Relaxed structures: P31c Ge3N4(10-10) on P21/c ZrO2(111)

2 cells of Ge3N4(10-10) on 2 of ZrO2(111), with [1-210] along [10-1]; the film is strained by +4.9% and −3.0% in the plane and −0.4% along its normal. The learned potential PET-MAD placed the film on the substrate, for up to three pairs of terminations. DFT then relaxed up to 6 Å on each side of the interface, with the rest of the substrate held and the rest of the film rigid, and the same atoms of each slab alone.

The interface (72 Ge, 96 N, 112 O and 56 Zr atoms), relaxed in r2SCAN+rVV10:
336
Lattice="4.2106 6.7692 0 -10.4429 6.7692 0 0 0 53.76" pbc="T T F"
O -1.206 1.42 6.627
O -4.322 8.189 6.627
O -9.359 6.332 6.938
O -2.032 6.332 6.938
O -7.26 8.879 6.886
O 0.067 8.879 6.886
O -5.835 5.473 7.136
O 1.492 5.473 7.136
Zr -4.005 6.472 7.572
Zr 3.321 6.472 7.572
Zr -7.607 6.897 7.634
Zr -0.28 6.897 7.634
Zr -2.244 2.649 7.818
Zr -5.36 9.418 7.818
Zr 1.758 3.42 7.897
Zr -1.358 10.19 7.897
O -3.645 4.296 8.231
O -6.761 11.065 8.231
O -0.312 3.42 8.277
O -3.428 10.189 8.277
O -5.659 7.636 8.748
O 1.668 7.636 8.748
O -8.627 8.316 8.888
O -1.301 8.316 8.888
O -7.869 5.911 9.417
O -0.542 5.911 9.417
O -3.482 6.562 9.618
O 3.845 6.562 9.618
O -5.646 4.109 9.844
O 1.681 4.109 9.844
O -2.215 3.119 10.035
O -5.331 9.889 10.035
Zr -0.352 4.11 10.355
Zr -3.468 10.879 10.355
Zr -3.73 4.585 10.473
Zr -6.846 11.354 10.473
Zr -8.918 7.319 10.643
Zr -1.591 7.319 10.643
Zr -5.016 7.774 10.753
Zr 2.31 7.774 10.753
O -0.002 1.996 11.083
O -3.118 8.765 11.083
O -7.016 7.738 11.275
O 0.31 7.738 11.275
O -1.9 5.327 11.482
O -5.017 12.096 11.482
O -4.76 6.011 11.742
O 2.567 6.011 11.742
O -4.214 3.557 12.204
O -7.33 10.326 12.204
O 0.249 4.26 12.461
O -2.867 11.029 12.461
O -1.967 1.884 12.697
O -5.083 8.653 12.697
O -8.98 7.597 12.873
O -1.653 7.597 12.873
Zr -7.072 8.574 13.241
Zr 0.254 8.574 13.241
Zr -0.054 2.285 13.318
Zr -3.17 9.054 13.318
Zr -5.205 4.997 13.477
Zr 2.122 4.997 13.477
Zr -1.303 5.477 13.554
Zr -4.419 12.246 13.554
O -6.722 6.454 13.923
O 0.605 6.454 13.923
O -3.292 5.398 14.099
O -6.408 12.167 14.099
O 1.819 3.022 14.334
O -1.297 9.791 14.334
O -1.045 3.725 14.591
O -4.161 10.495 14.591
O -0.495 1.243 15.044
O -3.611 8.012 15.044
O -6.475 8.716 15.301
O 0.852 8.716 15.301
O -8.691 6.34 15.537
O -1.365 6.34 15.537
O -5.261 5.284 15.713
O 2.066 5.284 15.713
Zr -3.353 6.261 16.081
Zr -6.47 13.03 16.081
Zr -6.777 6.74 16.158
Zr 0.549 6.74 16.158
Zr -1.486 2.684 16.317
Zr -4.602 9.453 16.317
Zr -8.026 9.933 16.394
Zr -0.7 9.933 16.394
O -3.003 4.141 16.763
O -6.119 10.91 16.763
O 0.427 3.085 16.939
O -2.689 9.854 16.939
O -4.905 7.478 17.174
O 2.422 7.478 17.174
O -7.768 8.181 17.431
O -0.442 8.181 17.431
O -7.219 5.699 17.884
O 0.108 5.699 17.884
O -2.756 6.403 18.141
O -5.872 13.172 18.141
O -4.972 4.026 18.377
O 2.355 4.026 18.377
O -1.542 2.97 18.553
O -4.658 9.739 18.553
Zr 0.366 3.948 18.921
Zr -2.751 10.717 18.921
Zr -3.058 4.427 18.998
Zr -6.175 11.196 18.998
Zr -1.191 0.85 19.234
Zr -8.21 7.14 19.157
Zr -0.883 7.14 19.157
Zr -4.307 7.619 19.234
O 0.716 1.828 19.603
O -2.4 8.597 19.603
O -6.296 7.54 19.779
O 1.03 7.54 19.779
O -1.186 5.164 20.014
O -4.302 11.933 20.014
O -4.05 5.868 20.271
O 3.277 5.868 20.271
O -3.463 3.452 20.76
O -6.544 10.19 20.758
O 0.969 4.089 20.974
O -2.156 10.857 20.995
O -1.236 1.647 21.219
O -4.348 8.35 21.244
O -8.248 7.428 21.41
O -0.925 7.457 21.413
Zr 0.977 8.467 21.693
Zr 0.692 2.135 21.829
Zr -6.376 8.436 21.757
Zr -2.472 8.873 21.858
Zr 2.84 4.81 22.034
Zr -4.463 4.932 22.046
Zr -7.904 5.28 22.087
Zr -0.693 5.335 22.093
O 1.257 6.27 22.415
O -6.041 6.295 22.509
O -5.715 12.155 22.636
O -2.633 5.403 22.675
O -7.92 9.678 22.851
O -0.627 9.758 22.87
O -3.665 10.204 22.938
O -0.503 3.508 22.956
O 0.373 1.205 23.677
O -2.723 1.808 23.69
O -5.709 8.553 23.744
O -2.643 7.93 23.777
O -7.929 5.809 24.153
O -0.645 5.886 24.203
O 2.805 5.233 24.307
O -4.518 5.219 24.42
Zr 1.219 6.634 24.445
Zr -5.673 12.932 24.577
Zr -6.081 6.761 24.671
Zr -3.99 9.27 24.731
Zr -0.745 2.767 24.786
Zr -4.231 3.078 24.848
Zr -2.621 6.151 25.021
O -2.428 3.941 25.254
Zr -7.582 9.819 25.341
O -2.247 10.305 25.329
O -5.467 10.773 25.408
O 0.921 3.494 25.472
O 2.929 7.537 25.474
O -7.555 7.893 25.472
O 0.043 7.93 25.578
O -4.315 7.486 25.659
Ge -2.216 10.598 27.077
N -5.903 12.896 27.135
N -1.762 6.506 27.194
Ge 2.979 7.205 27.202
N -0.722 9.533 27.341
Ge -5.599 11.066 27.311
Ge -0.425 7.695 27.355
N -7.037 10.019 27.418
N -5.449 5.267 27.721
N -3.89 10.5 27.743
N -0.227 1.833 27.83
N 1.304 7.039 27.795
N -2.418 4.089 28.173
N -7.615 7.515 28.204
Ge -9.354 7.361 28.408
Ge -4.169 4.016 28.471
Ge -1.213 2.948 28.948
Ge -6.412 6.349 28.903
Ge -1.708 5.718 28.975
Ge -6.906 9.128 29.1
Ge 1.315 7.064 29.646
Ge -3.879 10.478 29.622
N -0.397 4.39 29.679
N -0.545 7.312 29.655
N -5.604 7.776 29.682
N -5.722 10.676 29.742
N -1.972 1.777 30.15
N -7.142 5.171 30.123
N 2.245 5.575 30.146
N -9.754 6.837 30.115
N -2.979 8.974 30.124
N -4.549 3.481 30.159
N -3.185 5.996 30.216
N -8.379 9.389 30.29
Ge 1.144 4.204 30.643
Ge -4.068 7.596 30.636
Ge -1.23 8.758 30.647
Ge -6.438 12.131 30.659
Ge -3.77 4.612 31.325
Ge -9.004 7.976 31.314
Ge -1.698 2.076 31.9
Ge -6.917 5.463 31.888
N 0.08 1.974 32.333
N -2.528 3.683 32.336
N -5.141 5.358 32.333
N -7.75 7.067 32.336
N 1.005 4.617 32.445
N -4.217 8.002 32.445
N -1.296 8.803 32.519
N -6.517 12.187 32.519
N 1.589 7.576 32.845
N -3.632 10.961 32.845
Ge 2.203 5.835 33.122
Ge -3.018 9.22 33.122
Ge 0.592 3.229 33.58
Ge -4.63 6.614 33.58
Ge 0.084 8.305 33.671
Ge -5.138 11.69 33.671
Ge -2.511 4.142 34.128
Ge -7.732 7.527 34.128
N -3.125 5.882 34.405
N -8.346 9.267 34.405
N -0.79 3.726 34.731
N -6.011 7.11 34.731
N -3.713 2.925 34.804
N -8.935 6.31 34.804
N 2.185 5.376 34.914
N -0.427 7.049 34.918
N -3.036 8.761 34.914
N -5.648 10.434 34.918
Ge -2.205 7.143 35.38
Ge -7.427 10.528 35.38
Ge 0.938 6.283 35.935
Ge -4.284 9.667 35.935
Ge -3.536 2.511 36.592
Ge -0.664 3.684 36.574
Ge -8.758 5.896 36.592
Ge -5.885 7.069 36.574
N 1.66 7.707 36.84
N -3.562 11.091 36.84
N 0.189 2.158 37.165
N -2.423 3.849 37.165
N 0.218 5.155 37.164
N -5.032 5.543 37.165
N -2.393 6.846 37.166
N -7.644 7.234 37.165
N -5.004 8.54 37.164
N -7.614 10.23 37.166
N -0.952 9.397 37.491
N -6.173 12.781 37.491
Ge -0.924 0.819 37.737
Ge -6.145 4.204 37.737
Ge -3.273 5.375 37.756
Ge -8.495 8.759 37.756
Ge -1.674 7.972 38.396
Ge -6.895 11.357 38.396
Ge 0.408 5.451 38.951
Ge -4.814 8.836 38.951
N 2.185 5.358 39.412
N -0.423 7.067 39.416
N -3.036 8.743 39.412
N -5.645 10.452 39.416
N -1.101 1.233 39.525
N -6.322 4.617 39.525
N -3.401 5.418 39.599
N -8.622 8.803 39.599
N -0.516 4.192 39.925
N -5.737 7.576 39.925
Ge 0.098 2.451 40.202
Ge -5.123 5.835 40.202
Ge 2.697 6.614 40.659
Ge -2.524 9.998 40.659
Ge -2.021 4.921 40.751
Ge -7.243 8.305 40.751
Ge -0.405 7.527 41.208
Ge -5.627 10.911 41.208
N -1.019 9.267 41.484
N -6.241 12.652 41.484
N 1.316 7.11 41.811
N -3.906 10.495 41.811
N -1.608 6.31 41.883
N -6.83 9.694 41.883
N 0.08 1.992 41.994
N -2.532 3.665 41.998
N -5.141 5.376 41.994
N -7.754 7.049 41.998
Ge -4.3 3.778 42.42
Ge -9.521 7.163 42.42
Ge -1.172 2.909 43.013
Ge -6.393 6.293 43.013
Ge -1.462 5.885 43.703
Ge 1.4 7.095 43.653
Ge -6.683 9.27 43.703
Ge -3.821 10.48 43.653
N -0.523 4.294 44.032
N -5.744 7.679 44.032
N -1.942 1.801 44.215
N -4.494 3.471 44.178
N -7.163 5.186 44.215
N -9.716 6.855 44.178
N -0.359 7.268 44.214
N -5.581 10.653 44.214
N 2.162 5.677 44.59
N -3.06 9.062 44.59
N -3.01 6.044 44.679
Ge -1.23 8.796 44.662
N -8.232 9.428 44.679
Ge -6.451 12.181 44.662
Ge 0.813 3.874 45.344
Ge -4.409 7.259 45.344
Ge -3.791 4.591 45.442
Ge -9.013 7.975 45.442
Ge -1.568 2.201 45.964
Ge -6.789 5.585 45.964
N 0.172 2.269 46.217
N -5.049 5.653 46.217
N -2.847 3.475 46.6
Ge 1.984 5.965 46.571
N -8.068 6.86 46.6
N -1.357 8.897 46.583
Ge -3.237 9.349 46.571
N -6.578 12.282 46.583
N 0.718 4.843 46.866
N -4.504 8.228 46.866
N 1.747 7.717 47.072
Ge 0.321 8.85 47.12
N -3.475 11.102 47.072
Ge -4.9 12.234 47.12

The strained slab of P31c Ge3N4(10-10) alone (72 Ge and 96 N atoms), relaxed in r2SCAN+rVV10:
168
Lattice="4.2106 6.7692 0 -10.4429 6.7692 0 0 0 33.6" pbc="T T F"
Ge 2.912 7.15 6.825
Ge -2.31 10.534 6.825
N -0.893 9.402 6.917
N -6.115 12.786 6.917
N -1.908 6.507 7.082
N -7.13 9.891 7.082
N -0.255 1.769 7.375
N -5.477 5.153 7.375
N 1.232 7.202 7.369
Ge -0.648 7.644 7.375
N -3.99 10.586 7.369
Ge -5.87 11.028 7.375
N -2.45 3.973 7.74
N -7.671 7.357 7.74
Ge -4.191 3.888 7.988
Ge -9.412 7.272 7.988
Ge -1.2 2.899 8.51
Ge -6.421 6.283 8.51
Ge -1.8 5.569 8.625
Ge -7.021 8.954 8.626
N -0.413 4.338 9.294
Ge 1.372 7.097 9.281
N -5.634 7.722 9.294
Ge -3.85 10.482 9.281
N -0.461 7.367 9.367
N -5.682 10.751 9.367
N -4.551 3.482 9.742
N -9.773 6.866 9.742
N -1.89 1.768 9.78
N -7.111 5.153 9.78
N 2.237 5.569 9.753
N -2.984 8.954 9.753
N -3.149 5.98 9.926
N -8.371 9.365 9.926
Ge 1.137 4.187 10.26
Ge -4.085 7.571 10.26
Ge -1.224 8.785 10.307
Ge -6.445 12.169 10.307
Ge -3.791 4.594 10.948
Ge -9.012 7.978 10.948
Ge -1.696 2.081 11.535
Ge -6.918 5.466 11.535
N 0.072 1.97 11.967
N -2.536 3.679 11.971
N -5.149 5.354 11.967
N -7.758 7.064 11.971
N 0.997 4.613 12.08
N -4.224 7.998 12.08
N -1.303 8.799 12.154
N -6.524 12.184 12.154
N 1.582 7.573 12.48
N -3.64 10.957 12.48
Ge 2.196 5.831 12.757
Ge -3.026 9.216 12.757
Ge 0.584 3.225 13.214
Ge -4.637 6.61 13.214
Ge 0.076 8.302 13.306
Ge -5.145 11.686 13.306
Ge -2.518 4.138 13.763
Ge -7.74 7.523 13.763
N -3.132 5.879 14.04
N -8.354 9.263 14.04
N -3.721 2.921 14.438
N -0.797 3.722 14.366
N -8.943 6.306 14.438
N -6.019 7.106 14.366
N 2.178 5.372 14.549
N -3.044 8.757 14.549
N -0.435 7.046 14.553
N -5.656 10.43 14.553
Ge -2.213 7.14 15.014
Ge -7.434 10.524 15.014
Ge 0.93 6.279 15.57
Ge -4.291 9.664 15.57
Ge -3.544 2.507 16.227
Ge -0.671 3.68 16.209
Ge -8.765 5.892 16.227
Ge -5.893 7.065 16.209
N 1.652 7.703 16.475
N -3.569 11.087 16.475
N 0.181 2.154 16.8
N -2.43 3.846 16.8
N 0.21 5.151 16.799
N -5.04 5.539 16.8
N -2.4 6.842 16.8
N -7.652 7.23 16.8
N -5.011 8.536 16.799
N -7.622 10.226 16.8
N -0.96 9.393 17.125
N -6.181 12.777 17.125
Ge -0.932 0.816 17.372
Ge -6.153 4.2 17.372
Ge -3.281 5.371 17.391
Ge -8.502 8.756 17.391
Ge -1.681 7.969 18.031
Ge -6.903 11.353 18.031
Ge 0.4 5.447 18.586
Ge -4.821 8.832 18.586
N 2.178 5.354 19.047
N -3.044 8.739 19.047
N -0.431 7.064 19.051
N -5.652 10.448 19.051
N -1.108 1.229 19.159
N -6.33 4.613 19.159
N -3.408 5.415 19.233
N -8.63 8.799 19.233
N -0.523 4.188 19.559
N -5.745 7.573 19.559
Ge 0.09 2.447 19.837
Ge -5.131 5.831 19.837
Ge 2.689 6.61 20.294
Ge -2.532 9.995 20.294
Ge -2.029 4.917 20.386
Ge -7.25 8.302 20.386
Ge -0.413 7.523 20.843
Ge -5.635 10.908 20.843
N -1.027 9.263 21.119
N -6.248 12.648 21.119
N 1.308 7.106 21.446
N -3.913 10.491 21.446
N -1.616 6.306 21.518
N -6.837 9.69 21.518
N 0.072 1.988 21.629
N -2.54 3.661 21.632
N -5.149 5.372 21.629
N -7.761 7.046 21.632
Ge -4.307 3.774 22.055
Ge -9.529 7.159 22.055
Ge -1.179 2.905 22.648
Ge -6.401 6.29 22.648
Ge -1.469 5.882 23.338
Ge 1.393 7.091 23.287
Ge -6.691 9.266 23.338
Ge -3.829 10.476 23.287
N -0.53 4.291 23.667
N -5.752 7.675 23.667
N -1.95 1.798 23.849
N -4.502 3.467 23.813
N -7.171 5.182 23.849
N -9.723 6.852 23.813
N -0.367 7.265 23.848
N -5.588 10.649 23.848
N 2.154 5.673 24.224
N -3.067 9.058 24.224
N -3.018 6.04 24.313
Ge -1.238 8.793 24.297
N -8.239 9.424 24.313
Ge -6.459 12.177 24.297
Ge 0.805 3.87 24.979
Ge -4.416 7.255 24.979
Ge -3.799 4.587 25.077
Ge -9.02 7.972 25.077
Ge -1.575 2.197 25.599
Ge -6.797 5.582 25.599
N 0.164 2.265 25.852
N -5.057 5.65 25.852
N -2.854 3.471 26.235
Ge 1.976 5.961 26.206
N -8.076 6.856 26.235
N -1.365 8.893 26.218
Ge -3.245 9.345 26.206
N -6.586 12.278 26.218
N 0.71 4.839 26.501
N -4.511 8.224 26.501
N 1.739 7.713 26.707
N -3.482 11.098 26.707
Ge 0.314 8.846 26.755
Ge -4.908 12.23 26.755
